Relaxed crystal structures

Na11Bi4 (P-43m), relaxed in r2SCAN:
{"group": "P-43m", "cell": {"a": 7.64}, "sites": [["Bi", "4e", 0.7525, 0.7525, 0.7525], ["Na", "4e", 0.1762, 0.1762, 0.1762], ["Na", "3d", 0.5, 0, 0], ["Na", "3c", 0, 0.5, 0.5], ["Na", "1b", 0.5, 0.5, 0.5]]}

Na11Bi4 (Pm-3m), relaxed in r2SCAN:
{"group": "Pm-3m", "cell": {"a": 7.586}, "sites": [["Bi", "1b", 0.5, 0.5, 0.5], ["Bi", "3d", 0.5, 0, 0], ["Na", "3c", 0, 0.5, 0.5], ["Na", "8g", 0.2337, 0.2337, 0.2337]]}

Na5Bi2 (R-3m), relaxed in r2SCAN:
{"group": "R-3m", "cell": {"a": 5.345, "c": 24.166}, "sites": [["Na", "3a", 0, 0, 0], ["Na", "6c", 0, 0, 0.1388], ["Na", "6c", 0, 0, 0.2827], ["Bi", "6c", 0, 0, 0.422]]}

Na14Bi5 (I4/m), relaxed in r2SCAN:
{"group": "I4/m", "cell": {"a": 11.855, "c": 7.73}, "sites": [["Na", "4d", 0, 0.5, 0.25], ["Na", "8h", 0.0991, 0.2863, 0], ["Na", "16i", 0.0903, 0.81, 0.2754], ["Bi", "2a", 0, 0, 0], ["Bi", "8h", 0.1885, 0.6147, 0]]}

Na7Bi2 (Pn-3m), relaxed in PBE:
{"group": "Pn-3m", "origin": 1, "cell": {"a": 8.179}, "sites": [["Bi", "4c", 0.75, 0.75, 0.75], ["Na", "8e", 0.1424, 0.1424, 0.1424], ["Na", "6d", 0, 0.5, 0.5]]}

Na14Bi5 (C2/m), relaxed in r2SCAN:
{"group": "C2/m", "cell": {"a": 17.744, "b": 5.349, "c": 13.175, "beta": 119.2}, "sites": [["Bi", "2c", 0, 0, 0.5], ["Bi", "4i", 0.8002, 0, 0.6934], ["Bi", "4i", 0.61, 0, 0.8962], ["Na", "4i", 0.7965, 0, 0.1806], ["Na", "4i", 0.5993, 0, 0.395], ["Na", "4i", -0.0013, 0, 0.2338], ["Na", "4i", 0.8003, 0, 0.4453], ["Na", "4i", 0.6026, 0, 0.6488], ["Na", "4i", 0.4122, 0, 0.8656], ["Na", "4i", 0.1798, 0, 0.0509]]}

Na14Bi5 (I-4), relaxed in r2SCAN:
{"group": "I-4", "cell": {"a": 11.959, "c": 7.778}, "sites": [["Bi", "2d", 0, 0.5, 0.75], ["Bi", "8g", 0.2038, 0.0903, 0.7581], ["Na", "8g", 0.1423, 0.0662, 0.163], ["Na", "2c", 0, 0.5, 0.25], ["Na", "2b", 0, 0, 0.5], ["Na", "8g", 0.316, 0.8786, 0.0188], ["Na", "8g", 0.3947, 0.2066, 0.0088]]}

Na7Bi3 (I4/m), relaxed in PBE:
{"group": "I4/m", "cell": {"a": 11.209, "c": 9.29}, "sites": [["Bi", "2a", 0, 0, 0], ["Bi", "2b", 0, 0, 0.5], ["Bi", "8h", 0.3019, 0.9, 0], ["Na", "8h", 0.3937, 0.2032, 0], ["Na", "16i", 0.1911, 0.0959, 0.2453], ["Na", "4d", 0, 0.5, 0.25]]}
